Relaxed structures from a DFT study of CH3 adsorbed on Al/Ni-terminated NiAl(110) precovered with 5.3 CH3 per nm²

They can include metastable forms and reference structures, such as a clean host or a free molecule. Learned potentials proposed many of the starting structures, and made any amorphous part.

A slab (Al32C6H18Ni32), relaxed in rev-vdW-DF2 with the first 32 atoms held:
88
Lattice="9.9787 0 0 -3.3262 9.408 0 0 0 22.5" pbc="T T F"
Ni 0 0 6
Al 2.495 0 6
Ni 4.989 0 6
Al 7.484 0 6
Al -0.832 2.352 6
Ni 1.663 2.352 6
Al 4.158 2.352 6
Ni 6.652 2.352 6
Ni -1.663 4.704 6
Al 0.832 4.704 6
Ni 3.326 4.704 6
Al 5.821 4.704 6
Al -2.495 7.056 6
Ni 0 7.056 6
Al 2.495 7.056 6
Ni 4.989 7.056 6
Al 0.832 1.176 8.037
Ni 3.326 1.176 8.037
Al 5.821 1.176 8.037
Ni 8.316 1.176 8.037
Ni 0 3.528 8.037
Al 2.495 3.528 8.037
Ni 4.989 3.528 8.037
Al 7.484 3.528 8.037
Al -0.832 5.88 8.037
Ni 1.663 5.88 8.037
Al 4.158 5.88 8.037
Ni 6.653 5.88 8.037
Ni -1.663 8.232 8.037
Al 0.832 8.232 8.037
Ni 3.326 8.232 8.037
Al 5.821 8.232 8.037
Al -0.804 2.337 10.001
Ni -1.634 4.686 10.028
Al 5.857 4.701 9.993
Ni 0.027 7.035 10.028
Al 2.518 7.035 10.001
Ni 5.01 7.034 10.023
Ni -3.298 9.396 10.023
Al -0.816 9.375 9.993
Ni 1.716 2.348 10.141
Ni 6.667 2.315 10.129
Al 0.871 4.676 10.102
Ni 3.348 4.656 10.141
Al -2.471 7.039 10.055
Ni 1.703 9.406 10.129
Al 4.172 9.398 10.095
Al 4.189 2.33 10.173
Ni 3.204 1.005 11.984
Al 0.797 1.147 12.039
Ni 8.364 1.228 11.989
Ni -0.049 3.475 11.996
Al 7.511 3.566 12.034
Ni 5.11 3.7 11.984
Ni 1.696 5.944 11.996
Al 4.174 5.923 12.039
Ni 6.668 5.902 12.006
Ni -1.678 8.21 12.006
Al 0.804 8.194 12.034
Ni 3.294 8.169 11.989
Al -0.784 5.846 12.082
Al 5.833 8.224 12.058
Al 5.831 1.169 12.326
Al 2.558 3.483 12.33
C -0.324 1.917 13.713
C 6.37 4.358 13.703
C 3.074 6.722 13.713
C -0.322 9.006 13.703
H 3.065 0.643 14.07
H 8.679 1.509 14.051
H -0.266 2.969 14.068
H 5.405 3.952 14.07
H 6.441 5.41 14.056
H 2.102 6.317 14.068
H 3.134 7.778 14.051
H -1.29 8.588 14.056
H 0.438 1.366 14.301
H 7.149 3.81 14.272
H 3.848 6.187 14.301
H 0.454 8.454 14.272
C 5.785 1.201 14.372
C 2.544 3.493 14.378
H 1.697 4.093 14.749
H 5.694 0.185 14.785
H 6.713 1.627 14.785
H 4.944 1.795 14.762
H 2.442 2.481 14.799
H 3.465 3.924 14.799

A slab (Al32C6H18Ni32), relaxed in rev-vdW-DF2 with the first 32 atoms held:
88
Lattice="9.9787 0 0 -3.3262 9.408 0 0 0 22.5" pbc="T T F"
Ni 0 0 6
Al 2.495 0 6
Ni 4.989 0 6
Al 7.484 0 6
Al -0.832 2.352 6
Ni 1.663 2.352 6
Al 4.158 2.352 6
Ni 6.652 2.352 6
Ni -1.663 4.704 6
Al 0.832 4.704 6
Ni 3.326 4.704 6
Al 5.821 4.704 6
Al -2.495 7.056 6
Ni 0 7.056 6
Al 2.495 7.056 6
Ni 4.989 7.056 6
Al 0.832 1.176 8.037
Ni 3.326 1.176 8.037
Al 5.821 1.176 8.037
Ni 8.316 1.176 8.037
Ni 0 3.528 8.037
Al 2.495 3.528 8.037
Ni 4.989 3.528 8.037
Al 7.484 3.528 8.037
Al -0.832 5.88 8.037
Ni 1.663 5.88 8.037
Al 4.158 5.88 8.037
Ni 6.653 5.88 8.037
Ni -1.663 8.232 8.037
Al 0.832 8.232 8.037
Ni 3.326 8.232 8.037
Al 5.821 8.232 8.037
Al 2.495 0.007 9.995
Ni 6.651 2.341 10.012
Al 4.146 2.369 10.035
Ni 3.37 4.723 9.989
Al 5.837 4.691 9.99
Al 2.517 7.063 10.021
Ni 1.657 9.403 10.023
Al 4.161 9.38 10.002
Ni 1.653 2.32 10.077
Al 9.153 2.319 10.069
Ni -1.622 4.722 10.126
Al 0.839 4.692 10.057
Ni -0.012 7.036 10.091
Al -2.476 7.047 10.2
Ni 5.043 7.068 10.152
Ni 6.634 9.37 10.238
Ni 1.68 5.918 11.925
Ni 8.152 1.059 11.971
Ni 3.33 1.21 11.965
Al 5.752 1.206 12.015
Ni 0.015 3.548 12
Ni 4.981 3.545 11.992
Al 7.514 3.463 12.012
Al 2.542 3.583 12.04
Ni 6.498 5.666 12.007
Ni 3.311 8.254 11.981
Ni -1.519 8.463 12.006
Al 4.057 5.91 12.091
Al 0.878 8.219 12.06
Al 0.758 1.263 12.188
Al -0.851 5.913 12.327
Al 5.93 8.132 12.372
C 6.911 0.487 13.693
C 6.341 4.247 13.684
C -0.307 9.131 13.685
H 3.148 0.789 13.986
C 0.453 2.291 13.967
H 0.082 3.348 13.984
H 5.378 3.83 14.05
H 3.499 8.847 14.047
H 7.873 0.876 14.084
H 6.421 5.274 14.1
H -1.275 8.8 14.115
H 6.124 1.048 14.241
H 7.128 3.664 14.212
H 0.47 8.575 14.251
C -0.667 5.868 14.362
C 6.072 7.976 14.401
H 1.41 2.32 14.514
H -0.281 1.731 14.568
H 0.404 5.854 14.623
H 6.907 7.321 14.684
H -1.122 4.964 14.795
H 5.152 7.54 14.826
H -1.125 6.737 14.857
H 6.24 8.95 14.89

A slab (Al32C6H18Ni32), relaxed in rev-vdW-DF2 with the first 32 atoms held:
88
Lattice="9.9787 0 0 -3.3262 9.408 0 0 0 22.5" pbc="T T F"
Ni 0 0 6
Al 2.495 0 6
Ni 4.989 0 6
Al 7.484 0 6
Al -0.832 2.352 6
Ni 1.663 2.352 6
Al 4.158 2.352 6
Ni 6.652 2.352 6
Ni -1.663 4.704 6
Al 0.832 4.704 6
Ni 3.326 4.704 6
Al 5.821 4.704 6
Al -2.495 7.056 6
Ni 0 7.056 6
Al 2.495 7.056 6
Ni 4.989 7.056 6
Al 0.832 1.176 8.037
Ni 3.326 1.176 8.037
Al 5.821 1.176 8.037
Ni 8.316 1.176 8.037
Ni 0 3.528 8.037
Al 2.495 3.528 8.037
Ni 4.989 3.528 8.037
Al 7.484 3.528 8.037
Al -0.832 5.88 8.037
Ni 1.663 5.88 8.037
Al 4.158 5.88 8.037
Ni 6.653 5.88 8.037
Ni -1.663 8.232 8.037
Al 0.832 8.232 8.037
Ni 3.326 8.232 8.037
Al 5.821 8.232 8.037
Al -0.816 2.325 10.001
Ni 1.676 2.332 10.021
Ni 6.67 2.333 10.024
Ni 3.35 4.698 10.021
Al 5.834 4.674 9.993
Al 2.525 7.05 10.001
Al -0.799 9.406 9.993
Ni 1.687 9.397 10.024
Al 4.174 2.341 10.051
Ni -1.624 4.698 10.133
Al 0.841 4.697 10.108
Ni 0.018 7.021 10.133
Ni 5.045 7.055 10.144
Ni -3.306 9.356 10.144
Al 4.192 9.384 10.09
Al -2.463 7.033 10.181
Al 0.84 1.22 12.039
Ni 3.335 1.209 12.004
Ni 8.328 1.208 12
Ni -0.063 3.436 11.99
Al 2.493 3.529 12.047
Ni 4.961 3.508 12.004
Al 7.446 3.483 12.035
Ni 6.524 5.699 11.992
Al 4.119 5.856 12.039
Ni 1.729 5.97 11.99
Ni 3.3 8.209 12
Al 0.861 8.284 12.035
Ni -1.535 8.414 11.992
Al 5.859 1.149 12.085
Al -0.823 5.874 12.317
Al 5.885 8.187 12.34
C -0.248 2.048 13.717
C 6.294 4.299 13.7
C 2.974 6.606 13.717
C -0.291 9.097 13.7
H 3.117 0.746 14.039
H 5.326 3.87 14.039
H 8.77 1.607 14.062
H -0.228 3.099 14.074
H 6.34 5.34 14.083
H 1.99 6.238 14.074
H 3.072 7.659 14.063
H -1.257 8.707 14.084
H 0.544 1.53 14.297
H 7.067 3.738 14.267
H 3.726 6.031 14.297
H 0.496 8.557 14.267
C -0.668 5.766 14.36
C 6.094 8.037 14.371
H 0.198 5.147 14.646
H 6.968 7.432 14.655
H -1.557 5.317 14.826
H -0.53 6.753 14.824
H 5.206 7.575 14.829
H 6.21 9.029 14.833

A slab (Al32C6H18Ni32), relaxed in rev-vdW-DF2 with the first 32 atoms held:
88
Lattice="9.9787 0 0 -3.3262 9.408 0 0 0 22.5" pbc="T T F"
Ni 0 0 6
Al 2.495 0 6
Ni 4.989 0 6
Al 7.484 0 6
Al -0.832 2.352 6
Ni 1.663 2.352 6
Al 4.158 2.352 6
Ni 6.652 2.352 6
Ni -1.663 4.704 6
Al 0.832 4.704 6
Ni 3.326 4.704 6
Al 5.821 4.704 6
Al -2.495 7.056 6
Ni 0 7.056 6
Al 2.495 7.056 6
Ni 4.989 7.056 6
Al 0.832 1.176 8.037
Ni 3.326 1.176 8.037
Al 5.821 1.176 8.037
Ni 8.316 1.176 8.037
Ni 0 3.528 8.037
Al 2.495 3.528 8.037
Ni 4.989 3.528 8.037
Al 7.484 3.528 8.037
Al -0.832 5.88 8.037
Ni 1.663 5.88 8.037
Al 4.158 5.88 8.037
Ni 6.653 5.88 8.037
Ni -1.663 8.232 8.037
Al 0.832 8.232 8.037
Ni 3.326 8.232 8.037
Al 5.821 8.232 8.037
Ni 4.966 0.036 10.01
Al 7.482 0.003 10.01
Ni 1.695 2.342 10.024
Al 0.831 4.696 10.007
Ni 3.334 4.695 10.035
Al 5.818 4.7 9.991
Al 2.489 7.055 10.014
Al 4.179 2.337 10.072
Al -0.799 2.361 10.075
Ni 6.685 2.406 10.1
Ni -0.003 7.016 10.083
Al 7.487 7.018 10.112
Ni 5.013 7.087 10.086
Ni 6.661 9.337 10.085
Al -0.822 9.4 10.064
Ni 8.305 4.654 10.233
Ni 8.331 1.096 11.893
Ni 3.331 8.228 11.913
Al 0.849 1.164 12.03
Al 2.565 3.478 12.045
Ni 5.033 3.547 11.974
Ni 0.156 3.6 12.009
Ni 6.539 5.71 11.966
Ni 1.69 5.858 11.952
Al 4.117 5.913 12.038
Ni -1.603 8.247 12.009
Al 0.925 8.229 12.033
Ni 3.35 1.146 12.145
Al 5.849 1.156 12.087
Al -0.866 5.918 12.178
Al 7.613 3.412 12.406
Al 5.836 8.222 12.383
C 1.407 4.304 13.693
C 5.252 5.045 13.659
H 5.159 3.989 13.999
H 1.48 5.373 13.994
C -1.142 6.94 13.955
H -1.561 7.981 13.986
C 2.969 1.221 14.139
H 0.445 3.925 14.101
H 6.214 5.413 14.067
H 4.473 5.602 14.225
H 2.191 3.784 14.28
C 7.796 3.185 14.427
C 5.612 8.297 14.407
H 1.928 1.389 14.468
H -0.178 6.996 14.488
H 3.282 0.261 14.572
H 3.589 2.012 14.588
H 8.565 2.428 14.645
H -1.848 6.357 14.567
H 4.557 8.136 14.679
H 5.885 9.307 14.755
H 6.856 2.829 14.88
H 8.087 4.119 14.936
H 6.232 7.569 14.953

A slab (Al32C6H18Ni32), relaxed in rev-vdW-DF2 with the first 32 atoms held:
88
Lattice="9.9787 0 0 -3.3262 9.408 0 0 0 22.5" pbc="T T F"
Ni 0 0 6
Al 2.495 0 6
Ni 4.989 0 6
Al 7.484 0 6
Al -0.832 2.352 6
Ni 1.663 2.352 6
Al 4.158 2.352 6
Ni 6.652 2.352 6
Ni -1.663 4.704 6
Al 0.832 4.704 6
Ni 3.326 4.704 6
Al 5.821 4.704 6
Al -2.495 7.056 6
Ni 0 7.056 6
Al 2.495 7.056 6
Ni 4.989 7.056 6
Al 0.832 1.176 8.037
Ni 3.326 1.176 8.037
Al 5.821 1.176 8.037
Ni 8.316 1.176 8.037
Ni 0 3.528 8.037
Al 2.495 3.528 8.037
Ni 4.989 3.528 8.037
Al 7.484 3.528 8.037
Al -0.832 5.88 8.037
Ni 1.663 5.88 8.037
Al 4.158 5.88 8.037
Ni 6.653 5.88 8.037
Ni -1.663 8.232 8.037
Al 0.832 8.232 8.037
Ni 3.326 8.232 8.037
Al 5.821 8.232 8.037
Al 2.478 0.019 10.011
Ni 4.988 0 10.022
Ni 6.644 2.346 10.02
Ni -1.664 4.704 10.021
Al 0.841 4.712 9.999
Ni 3.325 4.704 10.023
Al 5.811 4.697 9.999
Ni 0.006 7.062 10.02
Al 4.173 9.389 10.011
Al -0.819 2.329 10.126
Al 4.138 2.36 10.055
Al 2.512 7.049 10.054
Al 7.47 7.079 10.125
Ni 1.619 2.333 10.161
Ni 5.031 7.075 10.16
Ni 9.977 0 10.318
Ni 8.168 1.052 12.009
Ni 3.323 1.152 11.99
Al 5.756 1.203 12.024
Al 7.556 3.458 12.008
Ni 5.015 3.556 12.013
Ni 0.074 3.729 11.998
Ni 6.578 5.68 11.998
Ni 1.636 5.853 12.013
Al -0.905 5.95 12.008
Al 0.893 8.206 12.024
Ni 3.325 8.255 11.988
Ni -1.52 8.355 12.009
Al 2.585 3.51 12.08
Al 4.066 5.898 12.079
Al 0.724 1.293 12.397
Al 5.924 8.114 12.398
C 6.888 0.459 13.701
C 6.464 4.273 13.706
C 0.186 5.131 13.706
C -0.238 8.953 13.701
H 3.155 0.594 14.06
H 7.854 0.857 14.078
H 5.503 3.85 14.072
H 0.122 4.101 14.109
H 6.53 5.303 14.11
H 1.146 5.556 14.075
H -1.206 8.552 14.075
H 3.491 8.818 14.06
H 7.255 3.7 14.237
H -0.607 5.701 14.237
H 6.103 1.016 14.256
H 0.546 8.397 14.256
C 0.675 1.588 14.423
C 5.966 7.814 14.423
H -0.294 2.006 14.741
H 1.459 2.302 14.728
H 5.183 7.097 14.723
H 6.936 7.397 14.743
H 0.836 0.661 14.991
H 5.801 8.739 14.994

A slab (Al32C5H15Ni32), relaxed in rev-vdW-DF2 with the first 32 atoms held:
84
Lattice="9.9787 0 0 -3.3262 9.408 0 0 0 22.5" pbc="T T F"
Ni 0 0 6
Al 2.495 0 6
Ni 4.989 0 6
Al 7.484 0 6
Al -0.832 2.352 6
Ni 1.663 2.352 6
Al 4.158 2.352 6
Ni 6.652 2.352 6
Ni -1.663 4.704 6
Al 0.832 4.704 6
Ni 3.326 4.704 6
Al 5.821 4.704 6
Al -2.495 7.056 6
Ni 0 7.056 6
Al 2.495 7.056 6
Ni 4.989 7.056 6
Al 0.832 1.176 8.037
Ni 3.326 1.176 8.037
Al 5.821 1.176 8.037
Ni 8.316 1.176 8.037
Ni 0 3.528 8.037
Al 2.495 3.528 8.037
Ni 4.989 3.528 8.037
Al 7.484 3.528 8.037
Al -0.832 5.88 8.037
Ni 1.663 5.88 8.037
Al 4.158 5.88 8.037
Ni 6.653 5.88 8.037
Ni -1.663 8.232 8.037
Al 0.832 8.232 8.037
Ni 3.326 8.232 8.037
Al 5.821 8.232 8.037
Al 2.486 0.004 10.02
Ni 6.649 2.35 10.027
Al 0.853 4.706 9.993
Ni 3.35 4.701 10.015
Al 5.823 4.696 10.005
Ni 8.316 4.7 10.006
Ni 0.016 7.062 10.011
Al 2.524 7.053 10.039
Ni 1.664 9.395 10.034
Al 4.175 9.391 10.011
Ni 1.64 2.31 10.127
Al 9.156 2.311 10.097
Al 4.14 2.359 10.066
Al -2.483 7.062 10.151
Ni 5.046 7.078 10.157
Ni -3.321 9.393 10.309
Ni 0.053 3.663 11.912
Ni 1.644 5.856 11.947
Ni 8.18 1.063 12.003
Ni 3.327 1.154 11.993
Al 5.763 1.202 12.025
Al 7.579 3.476 12.031
Ni 5.005 3.561 12.014
Ni 6.58 5.681 12.009
Ni 3.329 8.254 11.979
Ni -1.511 8.352 12.025
Al 2.53 3.547 12.115
Al -0.836 5.902 12.071
Al 4.064 5.9 12.076
Al 0.895 8.167 12.068
Al 0.738 1.288 12.383
Al 5.929 8.117 12.397
C 6.908 0.486 13.703
C 6.403 4.254 13.697
C -0.249 9.01 13.701
H 3.158 0.662 14.03
H 5.432 3.833 14.047
H 7.877 0.884 14.076
H 6.479 5.273 14.124
H -1.21 8.627 14.106
H 3.508 8.847 14.064
H 7.183 3.665 14.228
H 6.127 1.048 14.258
H 0.538 8.464 14.264
C 0.675 1.692 14.384
C 5.973 7.817 14.418
H -0.211 2.299 14.631
H 1.556 2.277 14.695
H 5.182 7.111 14.724
H 6.94 7.391 14.731
H 0.646 0.775 14.993
H 5.819 8.745 14.987
